Relaxed structures from a DFT study of interstitial W in GaAs (F-43m)

They can include metastable forms and reference structures, such as a clean host or a free molecule. Learned potentials proposed many of the starting structures, and made any amorphous part.

A periodic cell (As128Ga128W, charge +2, net moment 2 μB), relaxed in r2SCAN:
257
Lattice="-11.3357 11.3357 11.3357 11.3357 -11.3357 11.3357 11.3357 11.3357 -11.3357" pbc="T T T"
As 9.918 12.749 -9.916
Ga 11.338 8.504 -8.499
Ga 8.507 11.333 -8.499
As 9.921 9.921 -7.083
As 7.084 12.744 -7.08
Ga 16.994 5.664 -5.661
Ga 8.507 8.504 -5.67
Ga 14.163 8.501 -5.669
Ga 5.657 11.356 -5.647
As 9.918 7.087 -4.254
As 15.581 7.087 -4.253
As 7.084 9.923 -4.259
As 4.336 7.013 -4.166
As 12.75 9.917 -4.25
As 4.269 12.771 -4.232
Ga 2.812 5.634 -2.8
Ga 8.505 5.673 -2.839
Ga 14.162 5.674 -2.84
Ga 5.707 8.531 -2.795
Ga 11.333 8.502 -2.832
Ga 8.505 11.344 -2.834
Ga 2.854 11.356 -2.845
Ga 5.69 14.192 -2.812
Ga 2.842 17.007 -2.834
As 4.254 4.238 -1.405
As 9.919 4.255 -1.422
As 15.59 4.263 -1.429
As 7.098 7.082 -1.403
As 12.749 7.081 -1.414
As 4.242 9.923 -1.417
As 9.916 9.919 -1.419
As 1.421 12.744 -1.417
As 7.091 12.755 -1.411
As 4.253 15.593 -1.411
As 1.418 18.418 -1.419
Ga 5.658 0.006 -0.003
Ga 11.303 0.037 -0.021
Ga 2.826 2.827 0.006
Ga 19.841 2.828 0.006
Ga 8.478 2.856 -0.023
Ga 14.148 2.868 -0.033
Ga 5.662 5.673 0.004
Ga 11.329 5.667 0.003
Ga 16.998 5.671 0.006
Ga 2.831 8.504 0.006
Ga 8.51 8.506 0.008
Ga 14.164 8.5 0.001
Ga 0.002 11.333 0.006
Ga 5.667 11.344 0.004
Ga 2.842 14.169 0.004
Ga 0.004 17.012 0.009
Ga -0.002 22.666 0.001
As 15.671 1.502 1.346
As 7.076 -1.415 1.42
As 18.414 -1.42 1.428
As 4.246 1.415 1.42
As 9.898 1.434 1.396
As 12.749 4.245 1.428
As 1.413 4.254 1.414
As 7.079 4.255 1.418
As -1.413 7.089 1.418
As 4.247 7.087 1.417
As 9.923 7.086 1.422
As 15.583 7.085 1.419
As 1.418 9.92 1.42
As 7.082 9.919 1.415
As 12.75 9.918 1.416
As -1.415 12.749 1.417
As 4.253 12.755 1.422
As 1.417 15.584 1.415
As -1.416 18.425 1.422
As 1.416 21.252 1.416
Ga 14.267 0.098 2.656
Ga 5.656 -2.832 2.837
Ga 2.828 -0.001 2.834
Ga 8.48 0.036 2.802
Ga -0.002 2.835 2.834
Ga 5.656 2.839 2.828
Ga 11.319 2.813 2.818
Ga -2.826 5.676 2.839
Ga 2.829 5.668 2.832
Ga 8.504 5.667 2.828
Ga 14.167 5.674 2.837
Ga 0.002 8.504 2.837
Ga 5.669 8.502 2.832
Ga 11.338 8.504 2.836
Ga -2.834 11.331 2.832
Ga 2.835 11.337 2.837
Ga 8.5 11.335 2.834
Ga 0 14.171 2.832
Ga 5.668 14.17 2.84
Ga 2.833 17.002 2.834
Ga 17.042 2.873 2.863
As 18.414 -4.24 4.248
W 12.75 -1.42 4.248
As 1.415 1.418 4.25
As 9.93 4.245 4.248
As 4.246 4.253 4.249
As 7.087 7.081 4.247
As 4.252 9.917 4.249
As 9.917 9.918 4.249
As -4.249 12.748 4.249
As 1.415 12.754 4.249
As -1.421 15.589 4.247
As 1.416 18.419 4.249
As 7.076 -4.248 4.253
As 4.244 -1.417 4.251
As 9.874 -1.39 4.278
As 15.53 -1.412 4.256
As 7.073 1.419 4.251
As 12.757 1.361 4.257
As -1.42 4.249 4.252
As 15.577 4.251 4.256
As -4.254 7.082 4.252
As 1.415 7.083 4.25
As 12.754 7.087 4.253
As -1.419 9.917 4.25
As 7.085 12.751 4.251
As 4.249 15.587 4.251
Ga 8.468 2.868 5.646
Ga -5.634 16.97 5.646
Ga 11.303 -5.689 5.705
Ga 8.48 -2.866 5.704
Ga 0.002 0.002 5.67
Ga 5.655 -0.002 5.666
Ga -2.831 2.834 5.677
Ga 2.831 2.834 5.665
Ga 14.189 2.823 5.688
Ga -5.668 5.671 5.677
Ga 0 5.666 5.667
Ga 5.661 5.674 5.66
Ga 11.338 5.674 5.665
Ga -2.836 8.502 5.667
Ga 2.833 8.501 5.662
Ga 8.502 8.5 5.663
Ga -0.001 11.335 5.662
Ga 5.667 11.333 5.666
Ga 11.335 11.33 5.667
Ga -2.828 14.163 5.66
Ga 2.831 14.17 5.666
Ga 8.498 14.16 5.674
Ga -0.002 17.004 5.663
Ga 14.267 -3.012 5.766
Ga 11.158 0.099 5.767
As 12.757 -1.412 7.029
As 9.898 -4.272 7.102
As 7.073 -1.417 7.087
As -1.413 1.419 7.087
As 4.246 1.415 7.083
As -4.245 4.257 7.087
As 1.416 4.251 7.084
As 7.072 4.263 7.088
As 12.757 4.251 7.076
As -7.083 7.089 7.087
As -1.416 7.086 7.082
As 4.249 7.087 7.08
As 9.92 7.085 7.081
As -4.251 9.918 7.084
As 1.417 9.919 7.078
As 7.087 9.917 7.08
As 12.751 9.917 7.086
As 9.921 12.748 7.083
As -1.415 12.751 7.08
As 4.249 12.751 7.08
As -4.239 15.574 7.088
As 1.415 15.589 7.08
As 7.079 15.581 7.083
As 9.847 1.502 7.17
Ga 8.478 -5.691 8.524
Ga 11.319 -2.85 8.481
Ga 5.656 -2.84 8.507
Ga 2.832 -0.003 8.502
Ga 8.468 -0.022 8.536
Ga 0.005 2.835 8.503
Ga 5.663 2.828 8.496
Ga 11.364 2.873 8.541
Ga -2.827 5.675 8.503
Ga 2.84 5.664 8.493
Ga 8.507 5.671 8.497
Ga -5.667 8.507 8.503
Ga 0.002 8.504 8.49
Ga 5.673 8.496 8.491
Ga 11.335 8.5 8.503
Ga -2.838 11.342 8.493
Ga 2.832 11.334 8.49
Ga 8.508 11.328 8.495
Ga -5.674 14.165 8.496
Ga -0.006 14.175 8.49
Ga 5.661 14.163 8.498
As 9.919 -7.09 9.923
As 7.079 -4.25 9.923
As 12.749 -4.24 9.913
As 4.246 -1.419 9.921
As 9.93 -1.42 9.913
As 1.416 1.415 9.919
As 7.072 1.42 9.931
As 4.249 4.245 9.913
As -1.417 4.251 9.919
As 9.915 4.265 9.933
As -4.251 7.085 9.919
As 1.419 7.087 9.911
As 7.089 7.085 9.913
As -7.086 9.918 9.919
As -1.415 9.921 9.911
As 4.253 9.918 9.908
As 9.915 9.915 9.922
As -9.921 12.748 9.921
As -4.257 12.751 9.913
As 1.416 12.755 9.908
As 7.097 12.756 9.906
Ga 11.329 -5.665 11.336
Ga 8.504 -2.84 11.335
Ga 0 -0.001 11.334
Ga 5.661 -0.008 11.342
Ga -2.827 2.835 11.343
Ga 2.84 2.824 11.332
Ga 8.507 2.828 11.339
Ga 5.689 5.644 11.312
Ga -5.667 5.675 11.343
Ga 0.024 5.651 11.319
Ga -8.503 8.502 11.334
Ga -2.851 8.526 11.319
Ga 2.87 8.469 11.314
Ga 8.501 8.496 11.339
Ga 5.701 11.314 11.303
As 7.098 -7.071 12.75
As 7.087 -1.421 12.749
As -1.449 7.053 12.721
As 4.267 7.064 12.732
As 1.443 9.945 12.707
As -1.416 1.414 12.754
As 4.249 1.412 12.755
As 1.419 4.242 12.755
As 7.089 4.245 12.753
As -4.251 4.251 12.753
As -7.087 7.086 12.754
Ga 2.87 5.646 14.137
Ga -0.065 8.436 14.104
Ga 5.669 -2.836 14.17
Ga 2.833 -0.006 14.169
Ga 0.002 2.822 14.172
Ga 5.673 2.822 14.164
Ga -2.851 5.651 14.194
Ga 8.501 5.671 14.164
Ga 5.647 8.485 14.153
As 4.252 -1.419 15.585
As 1.417 1.41 15.587
As -1.415 4.242 15.589
As 4.253 4.24 15.586
As 1.443 7.039 15.614
Ga 2.835 -2.831 17.005
Ga 5.668 -0.002 17.001
Ga 2.832 2.822 17.002
As 4.249 1.412 18.419
As 1.416 4.239 18.423
Ga 2.831 -0.002 19.838
Ga -0.006 2.822 19.843

A periodic cell (As128Ga128W, charge +1, net moment 1 μB), relaxed in r2SCAN:
257
Lattice="-11.3357 11.3357 11.3357 11.3357 -11.3357 11.3357 11.3357 11.3357 -11.3357" pbc="T T T"
Ga 8.602 11.339 -8.602
W 7.083 9.92 -7.083
As 9.989 9.92 -7.083
As 7.045 12.703 -7.045
Ga 8.602 8.401 -5.665
Ga 8.506 14.142 -5.656
Ga 5.639 5.644 -5.639
Ga 5.516 11.487 -5.517
As 12.754 4.249 -4.251
As 7.045 9.958 -4.3
As 4.238 7.067 -4.239
As 9.949 7.054 -4.206
As 4.146 12.857 -4.147
Ga 5.656 8.497 -2.861
Ga 8.506 11.347 -2.861
Ga 2.819 5.651 -2.819
Ga 8.478 5.651 -2.815
Ga 14.169 5.673 -2.839
Ga 11.352 8.525 -2.815
Ga 2.791 11.317 -2.792
Ga 5.686 14.212 -2.792
Ga 2.836 17.01 -2.837
As 1.418 1.417 -1.418
As 7.085 1.413 -1.414
As 4.25 4.245 -1.412
As 9.917 4.248 -1.414
As 15.585 4.255 -1.423
As 1.413 7.083 -1.413
As 7.076 7.098 -1.424
As 12.755 7.086 -1.414
As 4.256 9.914 -1.42
As 9.905 9.927 -1.424
As 7.089 12.747 -1.42
As 1.396 12.757 -1.396
As 4.245 15.607 -1.396
As 1.42 18.424 -1.42
Ga 11.337 0.005 0.004
Ga 16.975 0.028 -0.024
Ga 2.833 2.829 0.005
Ga 8.498 2.832 0.002
Ga 14.154 2.849 -0.016
Ga 19.813 2.852 -0.017
Ga -0.005 5.667 0.004
Ga 5.662 5.672 -0.002
Ga 11.331 5.672 0
Ga 16.998 5.666 0.005
Ga 2.834 8.498 0
Ga 8.498 8.505 -0.001
Ga -0.013 11.33 0.013
Ga 5.668 11.334 0
Ga 2.836 14.167 0.006
Ga 0.017 16.986 -0.017
Ga 0.011 22.657 -0.012
As 7.087 -1.418 1.417
As 12.759 -1.408 1.43
As 4.253 1.415 1.418
As 9.917 1.418 1.418
As 15.574 1.429 1.399
As -1.387 1.462 1.387
As 18.411 4.244 1.43
As 1.419 4.254 1.418
As 7.083 4.255 1.412
As 12.748 4.255 1.415
As -1.42 7.082 1.42
As 4.25 7.086 1.419
As 9.915 7.088 1.414
As 1.417 9.915 1.416
As 7.084 9.919 1.417
As 12.748 9.92 1.412
As 4.253 12.75 1.417
As -1.424 12.75 1.424
As 1.42 15.583 1.42
As -1.401 18.404 1.4
Ga 5.672 -2.83 2.838
Ga 11.336 -2.831 2.837
Ga 2.841 -0.001 2.836
Ga 8.501 -0.001 2.834
Ga 14.196 0.012 2.83
Ga 5.669 2.836 2.832
Ga 11.335 2.833 2.83
Ga 16.991 2.807 2.83
Ga -2.837 5.667 2.837
Ga 2.835 5.67 2.837
Ga 8.501 5.668 2.831
Ga 14.17 5.668 2.83
Ga 0 8.498 2.835
Ga 5.668 8.502 2.834
Ga 11.335 8.502 2.831
Ga -2.838 11.331 2.838
Ga 2.834 11.331 2.832
Ga 8.501 11.335 2.834
Ga 0.003 14.161 2.832
Ga 5.672 14.169 2.832
Ga -2.806 16.987 2.806
Ga 2.842 17 2.832
Ga 0.016 19.809 2.806
Ga 0.017 2.853 2.857
As 7.087 -4.251 4.25
As 7.085 1.417 4.249
As 12.755 1.411 4.247
As 15.592 4.248 4.247
As 4.255 4.253 4.25
As 9.919 4.251 4.247
As 7.086 7.085 4.248
As 12.752 7.084 4.247
As -1.418 9.916 4.25
As 4.25 9.916 4.25
As 9.918 9.917 4.248
As 1.418 12.749 4.249
As 7.086 12.753 4.25
As -1.416 15.578 4.25
As 4.254 15.585 4.249
As 1.425 18.419 4.25
As 12.759 -4.238 4.259
As 4.255 -1.414 4.254
As 9.919 -1.416 4.251
As 15.635 -1.377 4.291
As 1.43 1.421 4.255
As -1.431 4.244 4.259
As -4.252 7.084 4.251
As 1.413 7.08 4.252
As -4.254 12.748 4.254
As -4.253 18.349 4.253
Ga 14.127 2.876 5.65
Ga 11.337 -5.663 5.673
Ga 2.841 -2.832 5.667
Ga 8.501 -2.834 5.667
Ga 14.196 -2.838 5.68
Ga 0.023 0.028 5.696
Ga 5.672 0.003 5.671
Ga 11.335 -0.001 5.667
Ga 2.845 2.841 5.673
Ga 8.503 2.833 5.664
Ga -5.667 5.668 5.667
Ga -0.005 5.666 5.673
Ga 5.671 5.669 5.666
Ga 11.323 5.68 5.663
Ga -2.834 8.502 5.667
Ga 2.832 8.5 5.666
Ga 8.497 8.506 5.664
Ga -5.671 11.331 5.671
Ga -0.002 11.334 5.664
Ga 5.665 11.338 5.664
Ga 11.334 11.332 5.666
Ga -2.836 14.162 5.667
Ga 2.833 14.17 5.662
Ga 0.011 16.992 5.654
As 7.085 -7.082 7.08
As 4.253 -4.25 7.083
As 9.917 -4.25 7.085
As 1.43 -1.413 7.089
As 7.085 -1.419 7.085
As 12.755 -1.421 7.079
As -1.399 1.429 7.097
As 4.256 1.42 7.088
As 9.918 1.414 7.082
As -4.247 4.248 7.079
As 7.086 4.249 7.081
As 1.422 4.255 7.086
As 12.731 4.272 7.09
As -7.082 7.085 7.082
As -1.418 7.086 7.085
As 4.252 7.085 7.082
As 9.911 7.092 7.083
As -4.249 9.918 7.085
As 1.414 9.917 7.08
As 7.081 9.922 7.08
As -7.088 12.747 7.088
As -1.418 12.75 7.083
As 4.247 12.755 7.079
As 9.918 12.751 7.082
As -4.256 15.573 7.089
Ga 8.498 -5.666 8.5
Ga 5.669 -2.836 8.504
Ga 11.335 -2.838 8.501
Ga 2.845 0.005 8.509
Ga 8.503 -0.004 8.501
Ga 0.016 2.849 8.516
Ga 5.674 2.834 8.502
Ga 11.329 2.831 8.499
Ga -2.83 5.668 8.501
Ga 2.838 5.673 8.502
Ga 8.503 5.664 8.494
Ga -5.664 8.5 8.501
Ga -0.002 8.505 8.5
Ga 5.668 8.504 8.495
Ga 11.339 8.5 8.494
Ga -8.503 11.329 8.502
Ga -2.833 11.334 8.504
Ga 2.827 11.341 8.49
Ga 8.499 11.335 8.495
Ga -5.673 14.158 8.509
Ga -0.006 14.17 8.497
Ga 5.662 14.176 8.49
As 9.917 -7.082 9.916
As 7.083 -4.256 9.923
As 4.255 -1.418 9.921
As 9.919 -1.42 9.919
As 1.422 1.418 9.923
As 7.086 1.413 9.917
As 4.251 4.25 9.917
As 9.915 4.247 9.915
As -1.415 4.255 9.923
As -4.248 7.084 9.919
As 1.414 7.086 9.916
As 7.086 7.083 9.91
As -7.081 9.917 9.917
As -1.412 9.92 9.923
As 4.246 9.923 9.905
As 9.92 9.917 9.91
As 1.412 12.753 9.913
As 7.08 12.757 9.905
Ga 2.835 -2.831 11.338
Ga 8.501 -2.837 11.335
Ga -0.005 0.005 11.334
Ga 5.671 -0.002 11.337
Ga -2.83 2.833 11.336
Ga 2.838 2.834 11.341
Ga 8.503 2.826 11.332
Ga -5.663 5.68 11.348
Ga 0 5.672 11.34
Ga 5.682 5.656 11.324
Ga -8.494 8.5 11.332
Ga -2.831 8.502 11.335
Ga 2.815 8.525 11.319
Ga 8.529 8.474 11.319
Ga -5.667 11.332 11.337
As 4.205 7.055 12.723
As 7.083 9.921 12.681
As 4.25 -4.249 12.754
As 7.086 -1.419 12.753
As -1.418 1.418 12.754
As 4.252 1.414 12.753
As 1.414 4.248 12.754
As 7.086 4.243 12.751
As -4.248 4.251 12.752
As -7.083 7.092 12.76
As -1.414 7.088 12.756
As -9.911 9.917 12.751
Ga 5.664 8.401 14.069
Ga 5.668 -2.834 14.17
Ga 2.832 -0.002 14.168
Ga -0.002 2.832 14.172
Ga 5.668 2.827 14.172
Ga -2.831 5.668 14.17
Ga 2.815 5.651 14.193
As 4.25 -1.418 15.584
As 1.414 1.413 15.585
As 4.246 4.237 15.591
As -1.413 4.255 15.588
Ga 2.834 -2.836 16.999
Ga -2.833 2.836 17.002
Ga 2.827 2.822 17.009
Ga -5.667 5.669 17
As 1.418 -1.419 18.417
As 1.412 4.245 18.421
Ga -0.006 2.829 19.837

A periodic cell (As128Ga128W), relaxed in r2SCAN:
257
Lattice="-11.3357 11.3357 11.3357 11.3357 -11.3357 11.3357 11.3357 11.3357 -11.3357" pbc="T T T"
Ga 11.335 11.334 -11.335
As 9.917 12.75 -9.917
Ga 11.335 8.502 -8.501
Ga 8.499 11.334 -8.5
As 12.752 7.086 -7.085
As 9.918 9.919 -7.085
As 7.087 12.751 -7.078
Ga 11.334 5.669 -5.669
Ga 16.999 5.666 -5.666
Ga 8.499 8.503 -5.669
Ga 5.659 11.347 -5.657
As 12.751 4.252 -4.252
As 9.917 7.087 -4.253
As 15.583 7.085 -4.251
As 7.087 9.926 -4.252
As 4.283 7.052 -4.217
As 4.261 12.763 -4.24
Ga 11.333 2.835 -2.838
Ga 8.501 5.671 -2.837
Ga 14.166 5.67 -2.836
Ga 5.68 8.518 -2.821
Ga 11.334 8.503 -2.835
Ga 2.844 11.347 -2.842
Ga 8.505 11.338 -2.832
Ga 5.677 14.179 -2.824
Ga 2.835 17.007 -2.832
As 1.415 1.415 -1.416
As 4.249 4.248 -1.414
As 9.917 4.255 -1.421
As 15.585 4.254 -1.42
As 7.087 7.086 -1.414
As 12.751 7.086 -1.418
As 4.249 9.926 -1.414
As 9.92 9.92 -1.416
As 1.423 12.751 -1.414
As 7.088 12.753 -1.413
As 4.251 15.59 -1.413
As 1.418 18.422 -1.416
Ga 5.664 0.002 -0.001
Ga 11.324 0.011 0.008
Ga 2.831 2.832 0.002
Ga 8.491 2.844 -0.01
Ga 14.152 2.847 -0.013
Ga 19.837 2.831 0.003
Ga -0.003 5.666 0.004
Ga 5.664 5.671 0
Ga 11.333 5.671 -0.001
Ga 17 5.668 0.003
Ga 2.832 8.503 -0.002
Ga 8.503 8.504 0.002
Ga 14.167 8.501 0.001
Ga 0 11.334 -0.002
Ga 5.669 11.338 0.004
Ga 2.835 14.171 0.004
Ga 0.002 17.005 0.002
As 1.416 -1.417 1.418
As 7.081 -1.41 1.418
As 4.248 1.417 1.417
As 9.907 1.428 1.406
As 15.619 1.45 1.384
As 1.415 4.25 1.419
As 7.08 4.255 1.416
As 12.745 4.254 1.418
As -1.418 7.085 1.42
As 4.248 7.087 1.416
As 9.918 7.087 1.417
As 15.584 7.084 1.419
As 1.416 9.919 1.417
As 7.085 9.92 1.419
As -1.416 12.75 1.416
As 4.25 12.753 1.42
As 1.418 15.588 1.419
As 7.081 15.583 1.418
As -1.415 18.42 1.417
Ga 5.669 -2.833 2.835
Ga 2.833 -0.001 2.835
Ga 8.509 0.011 2.823
Ga 14.232 0.063 2.771
Ga -0.001 2.833 2.836
Ga 5.664 2.835 2.832
Ga 11.324 2.826 2.823
Ga -2.833 5.67 2.837
Ga 2.832 5.669 2.833
Ga 8.5 5.671 2.832
Ga 14.168 5.666 2.835
Ga 0 8.502 2.834
Ga 5.666 8.503 2.833
Ga 11.336 8.502 2.835
Ga -2.834 11.334 2.833
Ga 2.833 11.335 2.834
Ga 8.502 11.336 2.835
Ga 0.001 14.169 2.833
Ga 5.665 14.168 2.837
Ga -2.831 17.002 2.832
Ga 2.834 17.004 2.835
Ga 17.016 2.847 2.851
As 7.081 1.416 4.244
As 4.249 4.252 4.25
As 9.919 4.254 4.244
As 7.083 7.086 4.25
As -4.25 12.751 4.25
As -1.416 15.585 4.25
As 7.081 -4.25 4.258
As 4.251 -1.417 4.251
As 9.889 -1.417 4.251
W 12.752 -1.417 4.251
As 15.615 -1.417 4.251
As 1.416 1.416 4.251
As 12.752 1.446 4.251
As -1.416 4.252 4.252
As 15.585 4.254 4.258
As -4.25 7.086 4.252
As 1.416 7.086 4.251
As 12.752 7.084 4.251
As -1.417 9.919 4.251
As 4.249 9.919 4.251
As 9.919 9.919 4.251
As 1.416 12.752 4.251
As 7.083 12.751 4.252
As 4.249 15.585 4.252
Ga 11.324 -5.66 5.679
Ga 14.231 -2.897 5.731
Ga 2.833 -2.834 5.667
Ga 8.509 -2.845 5.679
Ga 0 -0.001 5.667
Ga 5.669 -0.001 5.667
Ga 11.272 0.063 5.731
Ga -2.831 2.835 5.67
Ga 2.834 2.833 5.666
Ga 8.488 2.847 5.651
Ga 14.18 2.826 5.679
Ga -5.667 5.671 5.67
Ga 0.001 5.669 5.668
Ga 5.665 5.67 5.665
Ga 11.336 5.666 5.667
Ga -2.834 8.503 5.669
Ga 2.833 8.502 5.668
Ga 8.502 8.501 5.666
Ga 0 11.335 5.668
Ga 5.666 11.334 5.668
Ga -2.833 14.168 5.665
Ga 2.832 14.169 5.668
Ga 8.5 14.166 5.67
As 9.907 -4.262 7.096
As 1.416 -1.417 7.084
As 7.081 -1.424 7.084
As 12.752 -1.417 7.114
As -1.415 1.417 7.085
As 4.251 1.415 7.083
As 9.885 1.45 7.118
As 1.418 4.25 7.083
As -4.248 4.255 7.086
As 7.081 4.254 7.084
As 12.759 4.254 7.084
As -7.085 7.087 7.085
As -1.416 7.087 7.086
As 4.25 7.084 7.082
As 9.92 7.084 7.083
As -4.253 9.92 7.083
As 1.416 9.919 7.085
As 7.085 9.917 7.083
As 9.918 12.75 7.085
As -1.418 12.753 7.082
As 4.248 12.75 7.086
As -4.248 15.583 7.084
As 7.08 15.582 7.086
Ga 11.333 -8.506 8.503
Ga 8.491 -5.678 8.512
Ga 14.152 -5.681 8.515
Ga 5.663 -2.836 8.503
Ga 11.324 -2.845 8.494
Ga 2.834 -0.002 8.501
Ga 8.488 -0.017 8.515
Ga 0.002 2.832 8.5
Ga 5.667 2.831 8.499
Ga 11.352 2.847 8.515
Ga -2.831 5.671 8.502
Ga 2.835 5.666 8.498
Ga 8.504 5.667 8.499
Ga -5.67 8.504 8.5
Ga 0 8.503 8.504
Ga 5.669 8.5 8.498
Ga 11.337 8.501 8.501
Ga -2.836 11.337 8.498
Ga 2.832 11.334 8.504
Ga 8.503 11.333 8.5
Ga -5.672 14.17 8.499
Ga 5.664 14.166 8.502
As 9.917 -7.089 9.923
As 7.08 -4.252 9.923
As 12.745 -4.25 9.922
As 4.249 -1.418 9.92
As 9.919 -1.424 9.922
As 1.418 1.415 9.918
As 7.081 1.416 9.922
As -1.416 4.248 9.916
As 4.251 4.247 9.915
As 9.919 4.254 9.922
As -4.255 7.086 9.916
As 1.423 7.086 9.916
As 7.088 7.084 9.915
As -7.087 9.92 9.918
As -1.416 9.926 9.916
As 4.249 9.912 9.915
As 9.92 9.917 9.918
As -4.255 12.753 9.915
As 1.409 12.751 9.916
As 7.087 12.751 9.916
Ga 8.5 -2.836 11.34
Ga 0.001 0 11.337
Ga 5.665 -0.003 11.338
Ga -2.831 2.834 11.339
Ga 2.835 2.83 11.334
Ga 8.504 2.831 11.336
Ga -5.668 5.671 11.339
Ga 0.016 5.655 11.323
Ga 5.677 5.658 11.326
Ga -8.502 8.503 11.337
Ga -2.847 8.518 11.323
Ga 2.844 8.491 11.344
Ga 8.505 8.5 11.334
Ga 5.68 11.319 11.323
As -1.451 7.052 12.72
As 4.261 7.074 12.742
As 1.416 9.919 12.724
As 7.087 -7.082 12.754
As 1.416 -1.417 12.754
As 7.083 -1.418 12.754
As -1.416 1.418 12.755
As 4.25 1.414 12.753
As 1.423 4.248 12.754
As 7.088 4.247 12.752
As -7.085 7.087 12.755
As 7.087 9.912 12.754
Ga -0.063 8.439 14.107
Ga 5.666 -2.835 14.171
Ga 2.833 0 14.17
Ga 0 2.836 14.171
Ga 5.669 2.83 14.168
Ga -2.847 5.655 14.186
Ga 2.844 5.676 14.159
Ga 5.659 8.491 14.159
As 4.249 -1.417 15.587
As 1.416 1.417 15.587
As -1.416 4.247 15.594
As 4.249 4.248 15.58
As 1.416 7.056 15.587
As 7.087 7.086 15.58
Ga 2.833 -2.834 17.003
Ga 0 0 17.003
Ga 5.666 0 17.002
Ga 2.832 2.836 17.002
Ga 5.68 5.655 16.987
As 1.416 -1.417 18.42
As 4.248 1.418 18.419
As 1.409 4.248 18.419
Ga 2.832 0 19.837
